Relaxed structures from a DFT study of these cases:
- Mo(CO)6 adsorbed on a full inhibitor layer of butylphosphonic acid (bound by BuPO3H2 + OH* → PC4H10O3* + H2O; 5.4 per nm²) on amorphous Al2O3 with 7.2 OH per nm²
- the reaction [C4H10O3P]* + Mo(CO)6 → [C4H10O3P]Mo(CO)5* + CO at a full inhibitor layer of butylphosphonic acid (bound by BuPO3H2 + OH* → PC4H10O3* + H2O; 5.4 per nm²) on amorphous Al2O3 with 7.2 OH per nm²
- the reaction Mo(CO)6 → Mo(CO)5* + CO at a full inhibitor layer of butylphosphonic acid (bound by BuPO3H2 + OH* → PC4H10O3* + H2O; 5.4 per nm²) on amorphous Al2O3 with 7.2 OH per nm²
- Mo(CO)6 adsorbed on a full inhibitor layer of butylphosphonic acid (bound by BuPO3H2 + OH* → PC4H10O3* + H2O; 5.4 per nm²), less one molecule per cell, on amorphous Al2O3 with 7.2 OH per nm²
- the reaction Mo(CO)6 → Mo(CO)5* + CO at a full inhibitor layer of butylphosphonic acid (bound by BuPO3H2 + OH* → PC4H10O3* + H2O; 5.4 per nm²), less one molecule per cell, on amorphous Al2O3 with 7.2 OH per nm²
- the reaction [C4H10O3P]* + Mo(CO)6 → [C4H10O3P]Mo(CO)5* + CO at a full inhibitor layer of butylphosphonic acid (bound by BuPO3H2 + OH* → PC4H10O3* + H2O; 5.4 per nm²), less one molecule per cell, on amorphous Al2O3 with 7.2 OH per nm²

They can include metastable forms and reference structures, such as a clean host or a free molecule. Learned potentials proposed many of the starting structures, and made any amorphous part.

A slab (Al36C25H59MoO76P5), relaxed in r2SCAN+rVV10 with the first 52 atoms held:
202
Lattice="10.3634 0 0 -0.0736 10.699 0 0 0 37.5" pbc="T T F"
H 0.559 4.656 6
H 9.607 0.713 6.199
H 5.632 10.403 6.731
O 0.467 5.129 6.829
O 9.748 10.666 6.761
H 9.216 6.821 7.071
O 5.081 10.394 7.52
H 5.85 3.325 7.611
H 1.074 0.032 7.696
O 8.667 6.339 7.703
O 9.895 2.857 7.856
O 7.309 9.059 7.923
O 7.394 1.112 8.008
O 5.21 2.731 8.013
O 2.407 3.369 8.13
Al 9.449 4.684 8.081
Al 1.776 5.05 8.104
O 2.843 6.349 8.106
Al 8.641 10.293 8.097
O 1.708 0.529 8.281
Al 1.059 2.227 8.485
Al 5.694 1.061 8.626
O 7.882 4.029 8.639
O 9.609 8.793 8.656
Al 8.473 2.212 8.85
Al 5.698 9.097 8.78
Al 8.071 7.672 8.858
O 3.776 9.044 9.201
Al 3.864 3.176 9.336
O 0.419 4.942 9.326
O 9.387 0.712 9.424
Al 3.141 7.388 9.432
O 4.031 1.361 9.509
O 6.329 7.542 9.528
Al 2.936 10.63 9.5
O 5.972 10.427 9.972
Al 6.879 4.149 10.114
O 0.801 2.328 10.245
O 5.134 4.168 10.174
Al 10.305 8.272 10.16
O 1.593 7.613 10.329
O 9.011 7.104 10.36
O 7.605 2.534 10.503
O 2.728 4.054 10.619
Al 0.226 0.58 10.739
O 4.096 6.629 10.674
Al 0.954 4.024 10.782
O 1.936 10.629 10.955
O 7.274 5.504 11.122
Al 5.875 6.843 11.183
O 9.971 9.604 11.252
Al 4.009 4.947 11.604
Al 8.898 5.961 11.72
Al 5.819 10.238 11.704
O 10.007 4.486 11.888
Al 8.188 1.918 12.065
Al 1.968 7.243 12.073
O 6.217 8.504 12.18
O 9.864 1.397 12.29
O 4.363 0.194 12.39
O 2.402 5.57 12.511
O 7.136 0.531 12.559
O 4.595 3.436 12.612
O 5.25 5.895 12.637
O 0.244 7.388 12.629
Al 2.487 10.365 12.651
Al 10.053 9.104 12.912
O 2.729 8.55 13.023
Al 4.075 1.842 13.172
O 7.761 3.234 13.224
O 2.375 1.473 13.335
O 0.839 10.263 13.437
O 8.619 5.867 13.499
Al 6.053 3.548 13.703
Al 9.513 4.267 13.659
Al 6.958 8.528 13.827
Al 0.611 1.299 13.88
O 8.692 8.574 13.859
Al 2.178 5.246 14.245
Al 6.805 0.747 14.333
O 5.504 1.91 14.292
Al 5.049 6.113 14.351
Al 9.827 6.906 14.413
O 0.466 5.34 14.505
O 10.054 2.8 14.566
O 3.353 6.551 14.649
O 6.142 9.843 14.738
O 6.242 7.302 14.842
O 2.973 3.842 14.938
Al 2.634 8.181 14.922
O 5.83 4.696 14.977
O 0.856 8.07 15.042
O 8.195 0.929 15.279
O 3.426 9.83 15.265
H 2.8 10.534 15.538
O 0.857 0.65 15.634
H 6.707 6.932 15.687
Al 8.889 2.367 15.899
H 0.537 8.217 15.946
O 9.248 7.086 16.109
Al 5.044 9.834 16.127
O 3.172 1.732 16.248
P 3.301 3.268 16.348
H 8.809 10.238 16.378
O 7.732 3.541 16.502
H 4.126 1.301 16.596
O 2.798 7.791 16.777
O 4.699 3.466 16.855
Al 6.066 4.639 16.857
O 7.147 6.128 16.868
P 0.245 0.534 17.016
O 5.199 0.628 16.956
O 4.632 6.018 16.996
O 9.513 10.022 17.037
H 8.363 4.107 17.093
H 1.118 3.548 17.222
H 2.027 5.04 17.239
O 5.154 8.474 17.184
O 9.847 1.835 17.333
P 8.622 6.364 17.309
C 2.1 3.967 17.456
P 4.102 7.355 17.465
O 9.304 5.081 17.702
H 5.457 1.018 17.834
H 2.387 0.616 17.889
H 1.591 9.726 18.084
C 1.484 0.101 18.221
H 8.127 8.428 18.352
O 6.283 4.349 18.693
C 8.551 7.483 18.698
C 2.464 3.747 18.918
H 0.357 7.269 18.867
H 2.679 2.69 19.104
H 3.405 4.265 19.132
O 5.546 1.9 19.221
C 3.816 7.338 19.226
H 8.571 2.952 19.292
H 7.815 7.035 19.37
C 9.88 7.677 19.444
H 3.269 6.421 19.466
H 3.144 8.171 19.451
H 10.078 8.746 19.546
P 6.261 3.138 19.624
H 0.438 3.692 19.622
H 1.14 5.276 19.62
C 1.24 0.431 19.693
H 5.675 8.318 19.665
H 0.932 1.476 19.792
C 1.365 4.23 19.848
H 5.737 6.581 19.83
H 8.52 0.712 19.897
C 5.107 7.457 20.03
H 0.346 10.531 20.092
H 3.292 0.886 20.178
C 7.937 2.771 20.166
H 2.83 9.888 20.233
C 2.517 0.179 20.496
C 8.123 1.339 20.704
H 9.667 5.965 20.727
H 5.305 4.7 20.791
C 9.852 7.04 20.831
H 8.231 3.523 20.904
H 7.155 0.899 20.954
O 5.49 3.768 20.966
H 1.634 6.872 21.125
C 1.745 4.058 21.306
H 8.996 7.444 21.38
H 2.028 3.023 21.501
C 4.876 7.621 21.524
H 2.608 4.678 21.571
C 0.759 7.292 21.625
H 10.02 1.676 21.674
H 0.933 8.363 21.738
H 4.263 8.512 21.699
H 9.463 9.854 21.68
H 6.793 8.555 21.841
C 9.039 1.259 21.92
H 4.289 6.779 21.909
C 2.328 0.247 22.003
H 0.931 4.318 21.985
H 6.781 6.826 22.196
H 1.858 1.179 22.312
C 6.195 7.748 22.27
H 1.621 10.136 22.364
H 3.285 0.17 22.521
C 9.103 10.539 22.453
H 0.706 6.856 22.624
H 8.636 1.897 22.712
H 8.142 10.16 22.8
O 5.916 0.285 23.228
C 5.877 1.43 23.168
C 7.489 4.13 23.331
H 6.049 7.968 23.326
H 9.801 10.492 23.29
Mo 5.558 3.439 23.37
O 8.538 4.583 23.432
C 3.616 2.963 23.759
C 4.919 5.273 23.975
O 2.567 2.765 24.178
O 4.48 6.195 24.498
C 5.84 3.13 25.271
O 6.024 2.937 26.391
